Relaxed crystal structures

Ca3Mg2Cu2As4 (P-3m1), relaxed in r2SCAN:
{"group": "P-3m1", "cell": {"a": 4.235, "c": 15.07}, "sites": [["Ca", "1a", 0, 0, 0], ["Ca", "2c", 0, 0, 0.2604], ["Mg", "2d", "1/3", "2/3", 0.437], ["Cu", "2d", "1/3", "2/3", 0.8692], ["As", "2d", "1/3", "2/3", 0.1303], ["As", "2d", "1/3", "2/3", 0.6195]]}

Ca3Cu2Zn2P4 (P-3m1), relaxed in r2SCAN:
{"group": "P-3m1", "cell": {"a": 4.014, "c": 14.676}, "sites": [["Ca", "1a", 0, 0, 0], ["Ca", "2c", 0, 0, 0.268], ["Zn", "2d", "1/3", "2/3", 0.4379], ["Cu", "2d", "1/3", "2/3", 0.8648], ["P", "2d", "1/3", "2/3", 0.1342], ["P", "2d", "1/3", "2/3", 0.6096]]}

Ca3Cu2Zn2Sb4 (P-3m1), relaxed in r2SCAN:
{"group": "P-3m1", "cell": {"a": 4.439, "c": 15.667}, "sites": [["Ca", "1a", 0, 0, 0], ["Ca", "2c", 0, 0, 0.2624], ["Zn", "2d", "1/3", "2/3", 0.4366], ["Cu", "2d", "1/3", "2/3", 0.8656], ["Sb", "2d", "1/3", "2/3", 0.1311], ["Sb", "2d", "1/3", "2/3", 0.6145]]}

Ca3Mg2Cu2Sb4 (P-3m1), relaxed in r2SCAN:
{"group": "P-3m1", "cell": {"a": 4.522, "c": 15.825}, "sites": [["Ca", "1a", 0, 0, 0], ["Ca", "2c", 0, 0, 0.2569], ["Mg", "2d", "1/3", "2/3", 0.4383], ["Cu", "2d", "1/3", "2/3", 0.8705], ["Sb", "2d", "1/3", "2/3", 0.1283], ["Sb", "2d", "1/3", "2/3", 0.6235]]}

Hf3Co2Cu2Sb4 (Cmm2), relaxed in r2SCAN:
{"group": "Cmm2", "cell": {"a": 8.397, "b": 8.694, "c": 6.056}, "sites": [["Hf", "2b", 0, 0.5, 0], ["Hf", "4c", 0.25, 0.25, 0.5113], ["Sb", "2b", 0, 0.5, 0.505], ["Sb", "4c", 0.25, 0.25, 0.0041], ["Sb", "2a", 0, 0, 0.5522], ["Cu", "4d", 0.2325, 0, 0.252], ["Co", "4e", 0, 0.268, 0.7478]]}

Hf3Co2Cu2Sb4 (P-4m2), relaxed in r2SCAN:
{"group": "P-4m2", "cell": {"a": 4.281, "c": 11.98}, "sites": [["Hf", "1a", 0, 0, 0], ["Hf", "2f", 0.5, 0.5, 0.2509], ["Sb", "1b", 0.5, 0.5, 0], ["Sb", "2e", 0, 0, 0.2524], ["Sb", "1c", 0.5, 0.5, 0.5], ["Co", "2g", 0, 0.5, 0.1253], ["Cu", "2g", 0, 0.5, 0.6187]]}

Ti3Co2Cu2Sb4 (P-4m2), relaxed in r2SCAN:
{"group": "P-4m2", "cell": {"a": 4.169, "c": 11.723}, "sites": [["Ti", "1a", 0, 0, 0], ["Ti", "2f", 0.5, 0.5, 0.2485], ["Sb", "1b", 0.5, 0.5, 0], ["Sb", "2e", 0, 0, 0.2495], ["Sb", "1c", 0.5, 0.5, 0.5], ["Co", "2g", 0, 0.5, 0.1239], ["Cu", "2g", 0, 0.5, 0.6236]]}

Hf3Co2Cu2Bi4 (P-4m2), relaxed in r2SCAN:
{"group": "P-4m2", "cell": {"a": 4.378, "c": 12.236}, "sites": [["Hf", "1a", 0, 0, 0], ["Hf", "2f", 0.5, 0.5, 0.2491], ["Bi", "1b", 0.5, 0.5, 0], ["Bi", "2e", 0, 0, 0.2536], ["Bi", "1c", 0.5, 0.5, 0.5], ["Co", "2g", 0, 0.5, 0.1254], ["Cu", "2g", 0, 0.5, 0.621]]}

Ti3Co2Cu2Sb4 (R3m), relaxed in r2SCAN:
{"group": "R3m", "cell": {"a": 4.159, "c": 41.128}, "sites": [["Ti", "3a", 0, 0, 0], ["Ti", "3a", 0, 0, 0.7488], ["Ti", "3a", 0, 0, 0.497], ["Sb", "3a", 0, 0, 0.1227], ["Sb", "3a", 0, 0, 0.3749], ["Sb", "3a", 0, 0, 0.6209], ["Sb", "3a", 0, 0, 0.8709], ["Co", "3a", 0, 0, 0.0603], ["Co", "3a", 0, 0, 0.808], ["Cu", "3a", 0, 0, 0.3114], ["Cu", "3a", 0, 0, 0.5593]]}

Ti3Co2Cu2Sb4 (R-3m), relaxed in r2SCAN:
{"group": "R-3m", "cell": {"a": 4.14, "c": 40.754}, "sites": [["Ti", "3a", 0, 0, 0], ["Ti", "6c", 0, 0, 0.2514], ["Sb", "6c", 0, 0, 0.1227], ["Sb", "6c", 0, 0, 0.3732], ["Co", "6c", 0, 0, 0.0607], ["Cu", "6c", 0, 0, 0.1861]]}
